Relaxed structures from a DFT study of these cases:
- an O vacancy with 2 La in place of 2 Hf beside it near the interface of amorphous HfO2 on amorphous In2O3
- an O vacancy near the interface of amorphous HfO2 on amorphous In2O3

They can include metastable forms and reference structures, such as a clean host or a free molecule. Learned potentials proposed many of the starting structures, and made any amorphous part.

A periodic cell (Hf38In52La2O157, charge +3, net moment 1 μB), relaxed in r2SCAN:
249
Lattice="11 0 0 0 11 0 0 0 26.2338" pbc="T T T"
O 7.754 3.658 0.009
O 10.851 9.463 0.018
Hf 7.716 8.091 0.208
Hf 5.673 5.378 0.327
O 9.515 7.142 0.321
O 5.827 9.443 0.304
O 10.949 4.524 0.448
In 1.85 5.564 0.424
O 3.938 6.316 0.54
In 9.756 0.191 0.649
O 1.02 0.757 0.597
O 7.683 0.901 0.752
O 2.688 3.608 0.975
O 2.672 9.521 1.207
In 0.722 2.788 1.271
In 4.313 8.221 1.285
In 5.722 0.316 1.425
O 3.768 1.219 1.603
O 6.527 7.096 1.602
O 8.627 9.376 1.641
O 9.861 1.964 1.903
In 10.665 8.344 1.875
O 1.464 7.114 2.025
In 7.889 2.865 2.062
O 5.623 4.516 2.111
In 2.104 0.134 2.459
O 6.106 1.96 2.7
In 4.204 3.013 2.693
O 1.054 4.993 2.845
O 0.197 10.153 3.047
O 8.202 4.697 3.13
O 1.349 2.02 3.216
O 4.312 7.475 3.322
In 7.464 9.213 3.307
O 5.594 10.162 3.263
In 6.387 5.972 3.44
In 10.116 5.376 3.534
O 10.021 7.477 3.696
In 2.484 6.44 3.77
In 10.291 1.504 3.931
O 3.538 4.507 4.114
O 8.265 2.038 4.155
O 7.127 7.601 4.457
O 2.663 10.588 4.492
In 6.345 0.951 4.628
In 1.639 3.622 4.586
O 4.331 2.005 4.659
O 10.501 3.532 4.736
In 4.251 9.074 4.774
O 7.914 10.44 4.908
In 0.789 9.583 5.003
O 2.268 8.063 5.184
In 8.183 3.715 5.411
O 6.364 5.045 5.392
O 1.374 5.604 5.507
O 9.226 5.551 5.637
In 8.912 7.573 5.574
O 10.74 0.496 5.671
In 4.788 3.691 5.832
In 3.211 0.873 6.131
O 5.097 10.688 6.129
O 6.669 2.439 6.257
O 1.852 2.579 6.377
O 10.36 8.884 6.437
O 4.613 7.914 6.57
In 9.017 10.583 6.622
In 10.835 4.891 6.796
In 2.667 6.739 6.904
In 5.982 6.339 7.137
O 7.559 7.93 7.139
O 4.149 5.191 7.181
In 0.356 1.641 7.506
O 4.195 2.31 7.508
O 9.771 3.172 7.507
O 1.91 10.898 7.592
In 5.735 9.37 7.782
In 6.033 1.426 7.969
O 7.44 10.82 8.017
O 1.525 5.011 8.084
O 10.176 0.125 8.348
O 9.862 6.041 8.404
O 1.632 7.702 8.409
In 2.957 3.635 8.54
In 0.469 9.386 8.504
O 7.222 5.175 8.551
In 8.218 7.242 9.014
O 5.886 7.685 9.047
O 4.757 10.893 9.041
O 1.523 2.151 9.32
In 9.044 4.027 9.323
In 0.655 6.193 9.533
In 2.723 0.345 9.581
O 9.663 8.81 9.579
O 6.441 2.308 9.779
In 8.763 10.935 9.928
O 4.057 4.475 10.034
In 6.076 4.376 10.144
O 1.428 9.932 10.385
O 6.8 10.091 10.441
O 9.415 1.906 10.541
O 10.726 4.543 10.451
In 5.53 0.801 11.002
In 0.399 2.684 11.096
O 7.927 7.28 11.107
In 5.753 7.888 11.082
O 7.942 4.277 11.168
O 3.555 1.154 11.332
O 0.656 7.039 11.408
In 9.749 8.21 11.636
O 5.796 5.822 11.746
O 3.686 7.45 11.708
O 1.992 4.108 11.866
In 1.991 8.657 11.943
In 3.737 5.291 11.979
O 9.015 10.241 11.975
In 8.336 2.595 12.349
O 6.839 1.134 12.507
In 0.352 5.316 12.734
O 5.96 9.133 12.735
O 0.875 1.469 12.782
In 7.7 5.719 12.753
O 10.242 3.603 12.938
In 2.929 2.355 12.995
O 4.646 3.519 13.115
O 9.528 6.668 13.198
O 0.12 8.965 13.151
In 10.448 10.933 13.337
In 7.418 10.362 13.449
O 2.913 9.353 13.665
O 9.215 1.562 14.001
O 7.348 3.732 14.054
O 3.876 5.774 14.168
La 4.645 7.975 14.321
O 1.53 3.928 14.402
O 6.628 6.266 14.497
O 0.85 6.443 14.516
O 3.25 1.1 14.618
Hf 0.095 2.613 14.652
Hf 5.42 4.399 14.76
Hf 10.27 7.718 14.818
O 8.892 9.349 14.812
In 1.997 10.507 15.025
O 0.261 0.539 15.203
O 7.108 0.477 15.245
Hf 2.372 5.466 15.538
Hf 8.035 2.379 15.606
O 9.731 3.69 15.709
O 6.301 8.71 15.827
O 0.719 8.789 15.797
O 3.612 3.828 15.987
La 4.917 0.816 16.116
O 9.144 6.523 16.1
O 6.052 2.912 16.172
O 3.057 7.413 16.265
Hf 7.122 7.025 16.45
Hf 8.161 10.229 16.628
O 9.157 1.008 16.701
O 0.938 2.413 16.663
O 5.672 5.566 16.66
O 2.051 10.493 17.228
Hf 9.394 4.818 17.344
O 10.4 9.753 17.283
O 1.725 5.082 17.411
Hf 0.087 0.769 17.471
O 8.058 3.353 17.527
Hf 1.911 8.42 17.455
O 6.348 10.705 17.642
Hf 2.608 3.131 17.651
O 8.061 8.417 17.726
O 3.745 1.371 17.958
Hf 6.242 4.186 17.955
O 0.371 7.303 18.125
O 7.656 5.739 18.252
O 4.399 3.748 18.554
O 10.59 4.42 18.832
O 8.547 10.365 18.896
Hf 9.928 8.592 19.006
O 1.395 1.431 19.065
O 10.016 1.594 19.086
O 5.84 7.733 19.166
O 2.688 9.086 19.248
Hf 6.645 9.568 19.174
Hf 2.951 0.153 19.398
Hf 1.206 5.77 19.415
O 3.05 6.473 19.512
O 2.127 3.789 19.646
O 8.894 7.292 20.032
O 6.172 4.448 20.136
O 4.87 10.235 20.114
Hf 0.212 2.884 20.159
Hf 7.074 6.379 20.299
O 10.573 9.952 20.325
Hf 4.017 7.894 20.405
Hf 8.937 0.604 20.491
Hf 4.148 3.578 20.52
O 7.181 1.737 20.647
O 0.384 7.429 20.601
O 3.836 1.586 20.714
O 7.227 10.191 21.098
O 0.3 4.879 21.207
O 8.464 5.104 21.276
O 1.962 10.757 21.314
O 9.568 2.481 21.411
O 5.421 6.859 21.469
Hf 5.643 0.66 21.592
Hf 0.891 9.078 21.74
Hf 7.46 3.468 21.832
O 3.226 4.646 21.944
Hf 9.88 6.508 21.876
O 1.097 2.418 22.019
O 2.795 8.07 22.012
O 7.8 7.527 22.131
O 5.39 2.794 22.206
O 9.321 0.112 22.443
O 10.026 8.507 22.671
O 4.244 10.932 22.816
Hf 2.428 1.008 22.901
Hf 8.079 9.521 22.93
Hf 1.337 4.399 22.998
O 6.423 4.844 23.082
O 0.729 6.466 23.151
Hf 10.227 1.766 23.339
Hf 6.358 6.85 23.391
O 6.779 0.344 23.53
O 8.21 2.866 23.591
Hf 4.451 4.341 23.585
O 6.165 8.87 23.688
O 3.006 2.781 23.827
O 1.181 9.025 23.837
O 0.785 0.581 23.923
O 4.482 6.4 23.922
O 10.808 3.624 24.041
O 9.343 6.229 23.956
Hf 2.604 7.286 23.966
O 2.483 5.181 24.511
Hf 5.009 10.291 24.586
Hf 10.483 7.841 24.701
O 8.604 8.996 24.835
O 3.113 0.374 24.953
O 3.534 8.852 24.988
O 9.328 1.157 25.075
Hf 7.392 1.78 25.106
In 9.385 4.654 25.31
O 6.887 6.534 25.372
O 5.022 3.823 25.471
O 5.468 1.097 25.615
O 1.286 7.33 25.621
Hf 1.763 10.024 25.597
In 3.572 2.212 25.87

A periodic cell (Hf38In52La2O157, charge +4), relaxed in r2SCAN:
249
Lattice="11 0 0 0 11 0 0 0 26.2338" pbc="T T T"
O 7.706 3.832 0.048
O 10.82 9.528 0.051
Hf 7.663 8.16 0.213
Hf 5.795 5.401 0.331
O 9.47 7.178 0.288
O 5.789 9.465 0.315
O 10.988 4.586 0.421
In 1.883 5.637 0.446
O 4.026 6.369 0.375
O 0.961 0.853 0.631
In 9.715 0.275 0.667
O 7.635 1.01 0.759
O 2.69 3.695 1.005
In 4.177 8.246 1.229
O 2.669 9.665 1.172
In 5.669 0.361 1.442
In 0.709 2.904 1.406
O 3.72 1.296 1.611
O 6.636 7.019 1.562
O 8.602 9.439 1.613
O 9.829 2.039 1.941
In 10.715 8.336 1.879
O 1.518 7.159 1.986
In 7.844 2.902 2.088
O 5.547 4.572 2.123
In 2.07 0.179 2.495
O 6.05 2.01 2.718
In 4.159 3.069 2.728
O 0.922 4.769 2.908
O 0.181 10.147 3.062
O 8.129 4.71 3.211
O 1.294 1.991 3.304
O 4.3 7.461 3.264
In 7.473 9.264 3.294
O 5.586 10.196 3.258
In 6.249 6.05 3.462
In 10.068 5.38 3.607
In 2.373 6.427 3.724
O 9.973 7.477 3.681
In 10.222 1.509 3.972
O 8.199 2.035 4.148
O 3.458 4.548 4.157
O 7.064 7.667 4.445
O 2.659 10.564 4.492
In 6.293 0.956 4.627
O 4.267 2.037 4.673
In 1.564 3.614 4.654
In 4.249 9.047 4.759
O 10.393 3.504 4.883
O 7.91 10.462 4.905
In 0.778 9.585 5.017
O 2.248 8.037 5.157
In 8.063 3.775 5.335
O 6.254 5.106 5.409
O 1.256 5.615 5.515
In 8.844 7.601 5.565
O 10.718 0.493 5.69
O 9.148 5.58 5.699
In 4.711 3.717 5.864
In 3.188 0.863 6.124
O 5.085 10.686 6.099
O 6.604 2.491 6.225
O 1.827 2.574 6.429
O 10.322 8.879 6.431
O 4.573 7.903 6.572
In 8.997 10.601 6.624
In 10.734 4.83 6.837
In 2.606 6.723 6.882
In 5.918 6.331 7.205
O 7.525 7.911 7.17
O 4.079 5.176 7.283
In 0.32 1.618 7.54
O 4.158 2.312 7.53
O 1.855 10.873 7.535
O 9.778 3.125 7.666
In 5.741 9.359 7.783
In 6.02 1.452 7.927
O 7.41 10.845 7.985
O 1.46 4.968 8.089
O 10.129 0.102 8.384
O 1.545 7.661 8.383
O 9.777 5.911 8.539
In 0.382 9.349 8.479
In 2.906 3.614 8.574
O 7.12 5.141 8.622
O 4.723 10.887 8.934
In 8.155 7.194 9.055
O 5.838 7.662 9.063
O 1.497 2.1 9.381
In 9.011 3.979 9.442
In 2.707 0.284 9.487
In 0.616 6.156 9.534
O 9.605 8.756 9.582
O 6.421 2.322 9.756
In 8.65 10.836 9.912
In 5.977 4.349 10.209
O 3.877 4.253 10.286
O 1.394 9.908 10.294
O 6.745 9.971 10.54
O 9.293 1.887 10.569
O 10.85 4.449 10.582
In 5.594 0.692 10.865
In 0.273 2.477 11.121
O 7.914 7.248 11.141
In 5.729 7.966 11.108
O 3.615 1.036 11.213
O 7.909 4.298 11.269
O 0.539 7.005 11.392
O 3.598 7.343 11.428
O 5.752 5.837 11.735
In 9.7 8.238 11.689
In 1.97 8.59 11.783
O 9.029 10.26 11.948
In 3.745 5.332 12.123
In 8.245 2.567 12.401
O 6.73 1.119 12.519
O 1.85 4.193 12.589
In 10.967 5.42 12.729
O 0.932 1.369 12.764
In 7.576 5.832 12.818
In 3.148 2.091 12.885
O 10.252 3.516 12.985
O 6.064 8.754 12.997
O 4.633 3.514 13.14
O 0.236 8.931 13.12
O 9.405 6.785 13.327
O 3.149 9.282 13.306
In 7.34 10.291 13.317
In 10.345 10.755 13.496
O 9.265 1.493 13.992
O 1.837 3.728 14.009
O 7.332 3.616 14.13
O 3.861 5.786 14.221
O 3.247 0.958 14.528
Hf 0.167 2.443 14.558
O 6.551 6.14 14.646
O 0.661 6.158 14.638
O 8.973 9.429 14.638
La 4.642 7.996 14.678
In 2.04 10.269 14.686
Hf 5.404 4.316 14.858
Hf 10.229 7.739 15.114
O 0.386 0.44 15.232
O 7.064 0.353 15.195
Hf 8.01 2.218 15.594
Hf 2.325 5.431 15.576
O 9.796 3.408 15.701
O 0.86 8.724 15.681
O 3.564 3.778 15.998
O 9.109 6.143 16.037
O 6.646 8.579 15.96
La 4.832 0.66 16.142
O 6.039 2.796 16.198
O 3.433 9.659 16.195
O 3.085 7.04 16.425
O 1.046 2.423 16.52
Hf 7.242 6.814 16.614
Hf 8.048 10.049 16.574
O 9.169 0.748 16.668
O 5.737 5.406 16.813
O 9.276 8.428 17.003
Hf 9.485 4.588 17.298
Hf 2.104 8.54 17.28
O 1.661 4.954 17.423
Hf 0.039 0.887 17.463
O 8.107 3.135 17.505
Hf 2.594 3.079 17.713
O 6.318 10.63 17.7
O 3.383 1.071 17.837
Hf 6.325 3.974 18.014
O 0.634 10.077 17.979
O 0.6 7.309 18.093
O 7.847 5.501 18.281
O 4.504 3.315 18.544
O 6.611 7.732 18.571
O 8.504 10.074 18.818
O 10.64 4.404 18.868
Hf 10.211 8.667 18.941
O 1.359 1.617 19.072
O 9.952 1.619 19.074
O 2.881 9.19 19.099
Hf 6.54 9.58 19.292
Hf 1.265 5.818 19.367
Hf 2.882 0.219 19.558
O 3.118 6.469 19.643
O 2.213 3.859 19.66
O 9.087 7.31 19.916
O 6.126 4.551 20.097
Hf 7.249 6.436 20.143
Hf 0.187 2.945 20.197
O 4.82 10.273 20.241
Hf 8.924 0.581 20.472
Hf 4.171 3.636 20.508
Hf 3.81 8.043 20.523
O 10.418 10.05 20.468
O 7.145 1.817 20.611
O 0.47 7.615 20.601
O 3.825 1.641 20.745
O 5.623 7.395 21.022
O 7.24 10.303 21.118
O 0.333 4.982 21.196
O 8.521 5.151 21.228
O 9.537 2.502 21.403
O 1.86 10.868 21.362
Hf 5.653 0.755 21.661
Hf 7.456 3.548 21.794
Hf 9.915 6.588 21.839
Hf 0.76 9.227 21.841
O 3.203 4.679 21.931
O 1.075 2.519 22.054
O 7.868 7.583 22.077
O 2.689 8.261 22.083
O 5.382 2.878 22.217
O 9.271 0.218 22.483
O 9.989 8.581 22.725
O 4.197 0.033 22.846
O 6.362 5.032 22.878
Hf 8.088 9.608 22.941
Hf 2.408 1.13 22.958
Hf 1.345 4.487 23.004
O 0.746 6.565 23.116
Hf 6.334 7.005 23.28
Hf 10.185 1.879 23.363
O 6.74 0.478 23.547
Hf 4.439 4.478 23.546
O 4.411 6.585 23.547
O 8.147 3.001 23.59
O 6.138 9.009 23.607
O 2.985 2.899 23.848
O 9.374 6.3 23.931
O 1.121 9.124 23.918
O 0.743 0.683 23.951
O 10.779 3.739 24.032
Hf 2.563 7.399 24.006
O 2.534 5.296 24.493
Hf 4.97 10.374 24.604
Hf 10.435 7.935 24.744
O 8.565 9.093 24.848
O 3.081 0.5 24.966
O 3.498 8.95 25.013
O 9.274 1.29 25.097
Hf 7.335 1.907 25.116
O 6.801 6.673 25.245
In 9.394 4.783 25.35
O 5.088 3.898 25.391
O 5.436 1.161 25.642
O 1.221 7.333 25.616
Hf 1.703 10.19 25.632
In 3.581 2.335 25.886

A periodic cell (Hf38In52La2O157, charge +2), relaxed in r2SCAN:
249
Lattice="11 0 0 0 11 0 0 0 26.2338" pbc="T T T"
O 7.703 3.822 0.042
O 10.812 9.539 0.048
Hf 7.654 8.161 0.227
Hf 5.801 5.404 0.332
O 9.478 7.193 0.296
O 5.754 9.438 0.33
O 10.962 4.601 0.428
O 4.032 6.356 0.366
In 1.856 5.649 0.482
O 0.94 0.882 0.617
In 9.708 0.277 0.676
O 7.623 1.002 0.753
O 2.681 3.702 0.998
O 2.678 9.754 1.126
In 4.035 8.22 1.244
In 5.647 0.344 1.44
In 0.692 2.93 1.418
O 3.712 1.314 1.612
O 6.689 6.968 1.557
O 8.589 9.451 1.608
O 9.815 2.043 1.949
In 10.779 8.319 1.86
O 1.669 7.256 1.968
In 7.831 2.902 2.088
O 5.551 4.569 2.125
In 2.054 0.202 2.489
O 6.041 2.002 2.704
In 4.158 3.078 2.728
O 0.947 4.775 2.908
O 0.189 10.136 3.051
O 8.135 4.706 3.213
O 1.274 1.99 3.307
O 4.327 7.461 3.274
In 7.476 9.286 3.296
O 5.586 10.212 3.276
In 6.248 6.058 3.46
In 10.084 5.359 3.589
In 2.356 6.421 3.724
O 10.032 7.462 3.665
In 10.209 1.522 3.986
O 8.185 2.037 4.146
O 3.471 4.555 4.165
O 7.103 7.668 4.423
O 2.659 10.575 4.488
In 6.289 0.967 4.626
In 1.562 3.619 4.648
O 4.268 2.046 4.674
In 4.248 9.055 4.761
O 10.384 3.502 4.895
O 7.913 10.473 4.911
In 0.785 9.587 5.011
O 2.259 8.041 5.156
In 8.073 3.781 5.333
O 6.263 5.12 5.409
O 1.264 5.618 5.528
In 8.871 7.597 5.547
O 10.709 0.486 5.69
O 9.162 5.581 5.694
In 4.713 3.733 5.862
In 3.184 0.871 6.127
O 5.083 10.7 6.1
O 6.606 2.504 6.226
O 1.815 2.565 6.422
O 10.334 8.878 6.424
O 4.585 7.918 6.573
In 8.994 10.584 6.635
In 10.742 4.829 6.84
In 2.613 6.725 6.88
In 5.932 6.345 7.21
O 7.551 7.913 7.153
O 4.092 5.193 7.287
In 0.316 1.614 7.544
O 4.157 2.336 7.516
O 1.848 10.874 7.538
O 9.785 3.128 7.675
In 5.735 9.372 7.799
In 6.011 1.458 7.919
O 7.402 10.846 7.987
O 1.473 4.964 8.094
O 10.118 0.102 8.392
O 1.535 7.662 8.366
O 9.787 5.913 8.538
In 0.387 9.355 8.49
In 2.913 3.615 8.589
O 7.129 5.142 8.626
O 4.705 10.911 8.915
In 8.164 7.2 9.05
O 5.87 7.67 9.054
O 1.498 2.097 9.387
In 2.703 0.281 9.501
In 9.022 3.983 9.453
In 0.629 6.155 9.535
O 9.609 8.759 9.577
O 6.425 2.329 9.743
In 8.625 10.827 9.925
In 5.99 4.351 10.22
O 3.893 4.229 10.298
O 1.402 9.895 10.307
O 9.292 1.894 10.571
O 10.864 4.447 10.579
O 6.747 9.98 10.617
In 5.599 0.693 10.851
In 0.272 2.478 11.133
O 7.933 7.256 11.135
In 5.72 7.984 11.105
O 3.62 1.03 11.225
O 7.919 4.306 11.279
O 3.593 7.324 11.327
O 0.542 7.004 11.391
O 5.761 5.846 11.735
In 9.719 8.243 11.687
In 2 8.569 11.797
O 9.075 10.273 11.946
In 3.748 5.361 12.111
In 8.257 2.575 12.415
O 6.723 1.145 12.519
O 1.862 4.2 12.591
In 10.97 5.415 12.724
O 0.94 1.366 12.769
In 7.574 5.868 12.813
In 3.165 2.103 12.891
O 10.264 3.514 12.993
O 6.104 8.68 13.031
O 4.646 3.528 13.139
O 0.238 8.911 13.136
In 7.327 10.283 13.233
O 9.413 6.781 13.327
O 3.152 9.245 13.34
In 10.348 10.74 13.52
O 9.27 1.484 14
O 1.841 3.735 14.011
O 7.338 3.606 14.146
O 3.863 5.796 14.221
O 3.232 1 14.552
Hf 0.173 2.44 14.554
O 0.666 6.157 14.637
O 8.963 9.413 14.631
O 6.565 6.13 14.661
La 4.639 8.001 14.693
In 2.058 10.285 14.677
Hf 5.406 4.315 14.852
Hf 10.243 7.739 15.106
O 7.064 0.338 15.167
O 0.391 0.437 15.245
Hf 8.01 2.205 15.587
Hf 2.33 5.435 15.577
O 9.802 3.393 15.71
O 0.86 8.732 15.684
O 3.571 3.791 16.007
O 9.115 6.138 16.038
O 6.636 8.57 15.993
La 4.829 0.665 16.119
O 6.036 2.793 16.202
O 3.431 9.67 16.213
O 3.082 7.041 16.438
O 1.051 2.421 16.526
Hf 8.046 10.042 16.544
Hf 7.247 6.806 16.614
O 9.165 0.739 16.671
O 5.734 5.409 16.824
O 9.271 8.424 17.002
Hf 9.484 4.581 17.293
Hf 2.097 8.543 17.274
O 1.652 4.951 17.42
Hf 0.037 0.884 17.457
O 8.103 3.132 17.503
Hf 2.599 3.082 17.704
O 6.326 10.652 17.688
O 3.398 1.076 17.845
Hf 6.323 3.972 18.013
O 0.632 10.079 17.992
O 0.592 7.305 18.087
O 7.844 5.501 18.285
O 4.506 3.313 18.553
O 6.592 7.734 18.597
O 8.504 10.07 18.819
O 10.632 4.395 18.865
Hf 10.206 8.662 18.939
O 1.358 1.612 19.072
O 9.948 1.613 19.074
O 2.879 9.188 19.1
Hf 6.539 9.597 19.273
Hf 1.257 5.815 19.357
Hf 2.876 0.216 19.551
O 3.107 6.469 19.64
O 2.213 3.857 19.657
O 9.087 7.3 19.915
O 6.126 4.545 20.103
Hf 0.186 2.94 20.192
Hf 7.244 6.437 20.152
O 4.821 10.271 20.24
Hf 8.925 0.572 20.47
Hf 4.167 3.629 20.513
Hf 3.808 8.036 20.524
O 10.41 10.044 20.472
O 7.141 1.81 20.612
O 0.466 7.614 20.591
O 3.81 1.635 20.76
O 5.597 7.348 21.051
O 7.235 10.298 21.114
O 0.326 4.974 21.185
O 8.515 5.145 21.235
O 9.535 2.494 21.402
O 1.855 10.86 21.359
Hf 5.652 0.745 21.669
Hf 7.448 3.543 21.795
Hf 9.915 6.578 21.844
Hf 0.755 9.216 21.836
O 3.203 4.68 21.929
O 1.075 2.516 22.047
O 7.853 7.582 22.066
O 2.688 8.256 22.081
O 5.379 2.869 22.218
O 9.265 0.211 22.485
O 9.979 8.57 22.718
O 4.195 0.018 22.845
Hf 2.413 1.13 22.942
O 6.353 5.022 22.887
Hf 8.083 9.597 22.94
Hf 1.335 4.494 22.998
O 0.742 6.556 23.107
Hf 6.324 6.998 23.279
Hf 10.18 1.873 23.361
O 6.736 0.474 23.544
O 8.14 2.991 23.587
Hf 4.427 4.479 23.556
O 4.402 6.581 23.568
O 6.127 9.005 23.602
O 2.983 2.898 23.842
O 0.745 0.68 23.942
O 9.35 6.297 23.93
O 1.103 9.117 23.91
O 10.771 3.734 24.014
Hf 2.537 7.384 24.008
O 2.524 5.288 24.494
Hf 4.953 10.352 24.616
Hf 10.428 7.915 24.743
O 8.553 9.082 24.843
O 3.077 0.513 24.948
O 3.47 8.951 25
O 9.268 1.287 25.096
Hf 7.324 1.899 25.118
O 6.793 6.679 25.243
In 9.393 4.775 25.34
O 5.092 3.885 25.391
O 5.426 1.145 25.641
O 1.207 7.33 25.619
Hf 1.675 10.222 25.604
In 3.572 2.338 25.887

A periodic cell (Hf38In52La2O157), relaxed in r2SCAN:
249
Lattice="11 0 0 0 11 0 0 0 26.2338" pbc="T T T"
O 10.902 9.513 0.052
Hf 7.721 8.209 0.229
O 5.851 9.536 0.229
Hf 5.433 5.578 0.258
O 9.499 7.171 0.273
O 10.948 4.633 0.493
In 9.812 0.253 0.617
O 1.08 0.865 0.568
O 3.809 6.597 0.624
O 7.722 0.914 0.739
In 1.738 5.807 0.809
O 2.715 3.764 0.981
O 2.837 9.743 1.117
In 5.729 0.42 1.371
In 0.779 2.92 1.357
O 3.792 1.36 1.577
In 4.383 8.411 1.555
O 6.501 7.4 1.748
O 8.703 9.419 1.656
O 9.922 2.017 1.839
In 7.958 2.922 2.019
O 5.565 4.737 2.043
In 10.727 8.468 1.989
O 1.514 7.437 2.235
In 2.165 0.208 2.453
O 6.112 2.118 2.604
In 4.196 3.183 2.658
O 1.081 4.917 2.883
O 8.233 4.768 3.057
O 5.636 10.183 3.132
O 0.246 10.279 3.161
O 1.407 2.037 3.254
In 7.473 9.151 3.295
In 6.479 6.019 3.446
O 4.293 7.577 3.52
In 10.16 5.388 3.552
O 9.887 7.479 3.675
In 10.326 1.444 3.855
In 2.4 6.574 3.916
O 8.297 2.028 4.035
O 3.529 4.634 4.168
O 2.787 10.586 4.437
In 6.389 1.004 4.482
O 4.337 2.134 4.559
O 10.462 3.487 4.637
In 1.605 3.697 4.626
O 7.109 7.635 4.593
O 7.989 10.461 4.812
In 4.365 9.114 4.99
In 0.959 9.742 5.174
In 8.347 3.642 5.433
O 6.453 5.078 5.384
O 2.35 8.133 5.483
O 1.325 5.659 5.614
In 8.975 7.556 5.626
O 10.75 0.549 5.666
O 9.303 5.531 5.7
In 4.835 3.791 5.775
In 3.265 0.981 6.009
O 5.198 10.88 5.991
O 6.714 2.482 6.114
O 1.852 2.647 6.416
O 10.441 8.897 6.439
In 9.059 10.586 6.554
O 4.78 8.048 6.804
In 10.837 4.951 7.032
In 6.119 6.355 7.109
In 2.725 6.775 7.132
O 4.258 5.248 7.246
O 9.71 3.081 7.322
O 7.722 7.889 7.278
O 1.934 10.897 7.349
O 4.263 2.377 7.395
In 0.377 1.583 7.495
In 6.036 1.313 7.676
O 7.515 10.825 7.914
O 1.669 5.067 8.163
In 6.019 9.245 8.158
O 10.207 0.027 8.344
O 10.264 6.524 8.337
In 3.009 3.582 8.503
O 7.416 5.03 8.51
In 0.292 9.097 8.524
O 1.843 7.699 8.821
O 4.729 10.891 8.779
In 8.389 7 9.124
O 6.069 7.312 9.122
In 8.742 3.342 9.231
O 1.575 2.112 9.308
In 2.704 0.276 9.356
O 6.69 2.282 9.462
O 10.538 4.197 9.813
In 0.738 5.923 9.816
O 9.595 8.778 9.765
In 8.738 10.744 9.939
In 6.121 4.41 10.094
O 4.137 3.993 10.182
O 1.343 9.996 10.23
O 6.757 9.824 10.253
In 5.699 0.631 10.618
O 9.393 1.714 10.595
O 3.722 0.858 11.12
In 0.402 2.826 11.1
In 5.879 7.719 11.125
O 7.936 4.173 11.155
O 3.795 7.137 11.202
O 8.023 7.102 11.232
In 2.222 8.413 11.192
O 1.676 4.72 11.514
O 0.499 7.153 11.495
O 5.822 5.631 11.867
In 9.703 8.237 11.892
In 3.708 5.132 11.962
O 8.902 10.226 12.091
O 6.7 1.123 12.339
In 8.283 2.521 12.315
O 1.139 1.711 12.773
In 3.236 1.832 12.839
O 10.262 3.715 12.816
In 7.804 5.624 12.84
O 5.855 8.88 12.81
In 0.315 5.535 13.064
O 2.853 8.942 13.075
O 4.478 3.392 13.198
In 7.11 10.328 13.331
O 9.54 6.746 13.486
O 0.03 9.06 13.513
In 9.951 10.805 13.812
O 9.271 1.718 13.986
O 7.317 3.691 14.011
O 3.842 5.735 14.151
In 1.819 10.204 14.244
O 3.493 0.429 14.347
O 1.466 4.126 14.339
La 4.492 7.959 14.388
O 6.593 6.199 14.543
Hf 0.19 2.651 14.55
Hf 5.398 4.4 14.741
O 8.65 9.358 14.726
O 0.787 6.517 14.938
O 0.431 0.544 15.111
O 7.058 0.531 15.112
Hf 10.442 7.995 15.258
Hf 8.053 2.391 15.609
O 9.734 3.717 15.679
Hf 2.407 5.447 15.66
O 6.247 8.686 15.821
O 1.287 8.969 15.831
O 3.55 3.687 16.007
La 4.846 0.962 16.084
O 6.08 2.955 16.133
O 9.095 6.597 16.247
O 3.199 7.226 16.429
Hf 7.053 6.986 16.46
O 9.142 0.911 16.582
O 0.894 2.399 16.598
Hf 7.986 10.158 16.562
O 5.586 5.501 16.693
O 9.981 9.379 16.895
Hf 9.378 4.838 17.317
Hf 0.055 0.743 17.433
O 8.048 3.349 17.528
O 1.689 4.987 17.47
O 6.236 10.784 17.545
Hf 2.024 8.374 17.57
O 3.33 1.005 17.702
Hf 2.502 3.052 17.73
O 7.783 8.421 17.832
Hf 6.203 4.121 17.972
O 0.413 7.329 18.106
O 7.582 5.718 18.247
O 1.191 10.231 18.217
O 4.444 3.282 18.547
O 10.547 4.439 18.837
O 8.457 10.424 18.823
Hf 9.834 8.688 18.866
O 1.39 1.661 19.031
O 10.014 1.552 19.053
O 3.184 9.042 19.147
Hf 6.516 9.706 19.159
Hf 1.139 5.776 19.448
O 5.785 7.853 19.395
Hf 2.822 0.103 19.451
O 3.034 6.383 19.515
O 2.127 3.872 19.695
O 9.023 7.214 19.929
O 4.896 10.678 19.993
O 6.069 4.524 20.075
Hf 0.171 2.913 20.165
Hf 7.096 6.437 20.244
O 10.353 9.887 20.393
Hf 8.906 0.597 20.468
Hf 4.088 3.604 20.529
Hf 3.987 7.689 20.538
O 7.161 1.796 20.615
O 0.481 7.434 20.666
O 3.605 1.667 20.84
O 7.176 10.243 21.077
O 0.254 4.913 21.22
O 8.397 5.14 21.288
O 1.847 10.724 21.29
O 9.539 2.49 21.362
Hf 5.602 0.756 21.581
O 5.441 6.701 21.571
Hf 7.428 3.487 21.833
Hf 0.793 9.079 21.804
O 3.203 4.729 21.945
Hf 9.849 6.542 21.87
O 1.041 2.465 22.032
O 7.784 7.604 22.007
O 2.753 8.037 22.091
O 5.35 2.85 22.152
O 9.287 0.152 22.437
O 9.98 8.517 22.701
O 4.223 10.908 22.755
Hf 2.454 1.062 22.852
Hf 8.033 9.572 22.911
Hf 1.303 4.45 23.042
O 6.446 4.79 23.194
Hf 10.225 1.798 23.31
O 0.577 6.453 23.259
Hf 6.531 6.797 23.434
O 6.754 0.324 23.511
O 8.196 2.787 23.509
Hf 4.418 4.426 23.594
O 6.175 8.829 23.677
O 2.974 2.843 23.812
O 0.8 0.595 23.869
O 9.104 6.297 23.909
O 1.137 9.017 23.882
O 10.747 3.675 24.054
O 4.612 6.434 24.116
Hf 2.621 7.313 24.078
O 2.525 5.245 24.45
Hf 5.032 10.311 24.564
Hf 10.462 7.871 24.738
O 8.599 9.073 24.834
O 3.143 0.464 24.881
O 3.515 8.941 24.918
O 9.353 1.146 25.033
Hf 7.428 1.808 25.11
In 9.401 4.795 25.363
O 4.96 3.918 25.501
O 6.88 6.595 25.502
O 5.482 1.178 25.563
Hf 1.797 10.125 25.58
O 1.261 7.326 25.661
In 3.542 2.288 25.87
O 7.864 3.603 26.173
